Relaxed surfaces of LiTi3Te6 (P-3m1)

Miller indices refer to the conventional cell with roughly a = 3.8 Å, c = 24.1 Å. A slab's termination, or an adsorbate's site, needn't be the most stable one. Unless it was free, the lattice is the bulk crystal's, which may come from another functional.

A (0001) slab (1 Li, 6 Te and 3 Ti atoms, net moment 1 μB), relaxed in r2SCAN+rVV10 with the first 4 atoms held:
10
Lattice="3.8434 0 0 -1.9217 3.3285 0 0 0 31.6687" pbc="T T F"
Te 0 2.219 13.911
Ti 0 0 15.555
Te 1.922 1.109 17.271
Li 0 0 19.115
Te 0 2.219 7.331
Ti 0 0 9.013
Te 1.922 1.109 10.682
Te 0 2.219 20.958
Ti 0 0 22.671
Te 1.922 1.109 24.325
